Ag2CuNbO4 (P-6m2)

This crystal was modelled from Na2CuNbO4 (P-6m2; itself a randomly generated crystal) by replacing Na by Ag.

How was it computed?
Quantum ESPRESSO relaxed the cell in PBEsol, with GBRV 1.5 ultrasoft PBEsol pseudopotentials, cutoffs of 50 Ry for the orbitals and 400 Ry for the density, and Gaussian smearing of 0.1 eV. A copy was also relaxed with the machine-learned potential MACE-MPA-0.

Computing times, on virtual CPUs of a shared server
Method | k-points | One run
PBEsol (Quantum ESPRESSO) | 13×13×4 | 90 s on 8 CPUs
LAK (VASP) | 13×13×4 | not given
MACE-MPA-0 | n/a | under 1 s on 1 CPU
One run is the wall time to compute the 8-atom cell from scratch, at fixed geometry with those k-points, plus any analysis of its bands, orbitals and charges, which differs between methods.

A machine-learned potential finds that this structure, once disturbed, distorts and gains at least 215 meV per atom. The density of states is a broadened average over interpolated bands, and can be 20% or more from the value at the Fermi level itself. The orbitals' densities at the program's own Fermi level add up to more than the PBEsol density of states. Two such values in three are over 10% too low, and some by half.

Where are the atoms?
{"space_group": "P-6m2 (No. 187)", "abc_angstrom": [3.416, 3.416, 10.347], "angles": [90, 90, 120], "sites": [["O", "1d", 0.3333, 0.6667, 0.5], ["O", "2i", 0.6667, 0.3333, 0.1829], ["O", "1a", 0, 0, 0], ["Ag", "2g", 0, 0, 0.3077], ["Cu", "1f", 0.6667, 0.3333, 0.5], ["Nb", "1e", 0.6667, 0.3333, 0]]}

What does the calculation predict?
Property | PBEsol | MACE-MPA-0
Formation energy (eV/atom) | −0.995 | −1.049
Volume per atom (Å³) | 13.07 | 13.88
Density of states at E_F (states/eV per atom) | 0.28 | n/a

It has no band gap in PBEsol, and the states at the Fermi level are mainly O p and Cu d.

What is known of its stability?
At 0 K, MACE-MPA-0 finds it unstable, with imaginary vibration at the zone centre (down to 105i cm⁻¹).